Relaxed surfaces of CHf2Sb2 (P-3m1)

Miller indices refer to the conventional cell with roughly a = 3.4 Å, c = 9.3 Å. A slab's termination, or an adsorbate's site, needn't be the most stable one. Unless it was free, the lattice is the bulk crystal's, which may come from another functional.

A (0001) slab with H added as an adsorbate (C3HHf6Sb6), relaxed in r2SCAN with the first 9 atoms held:
16
Lattice="0 5.7749 0 -5.0012 2.8874 0 0 0 22.2219" pbc="T T F"
Sb -3.334 1.925 6.244
Sb 0 1.925 6.244
Sb -1.667 4.812 6.244
Hf -1.667 0.962 8.632
Hf -3.334 3.85 8.632
Hf 0 3.85 8.632
C 0 0 9.861
C -1.667 2.887 9.861
C -3.334 5.775 9.861
Hf -3.334 1.925 11.149
Hf 0 1.925 11.088
Hf -1.667 4.812 11.088
H -3.334 1.925 13.152
Sb -1.446 0.835 13.483
Sb -0.228 3.72 13.486
Sb -3.335 4.113 13.486

A (0001) slab with H added as an adsorbate (C3HHf6Sb6), relaxed in r2SCAN with the first 9 atoms held:
16
Lattice="0 5.7749 0 -5.0012 2.8874 0 0 0 22.2219" pbc="T T F"
Sb -3.334 1.925 6.244
Sb 0 1.925 6.244
Sb -1.667 4.812 6.244
Hf -1.667 0.962 8.632
Hf -3.334 3.85 8.632
Hf 0 3.85 8.632
C 0 0 9.861
C -1.667 2.887 9.861
C -3.334 5.775 9.861
Hf -3.315 1.935 11.098
Hf 0 1.906 11.098
Hf -1.686 4.822 11.098
Sb 0 3.858 13.267
Sb -1.657 0.959 13.472
Sb -3.345 3.847 13.472
H 0 3.835 14.95

A (0001) slab with H added as an adsorbate (C3HHf6Sb6), relaxed in r2SCAN with the first 9 atoms held:
16
Lattice="0 5.7749 0 -5.0012 2.8874 0 0 0 22.2219" pbc="T T F"
Sb -3.334 1.925 6.244
Sb 0 1.925 6.244
Sb -1.667 4.812 6.244
Hf -1.667 0.962 8.632
Hf -3.334 3.85 8.632
Hf 0 3.85 8.632
C 0 0 9.861
C -1.667 2.887 9.861
C -3.334 5.775 9.861
Hf -3.373 1.947 11.119
Hf 0 1.88 11.119
Hf -1.628 4.835 11.119
H 0 0 12.201
Sb -1.92 1.109 13.53
Sb 0 3.557 13.53
Sb -3.081 3.996 13.53
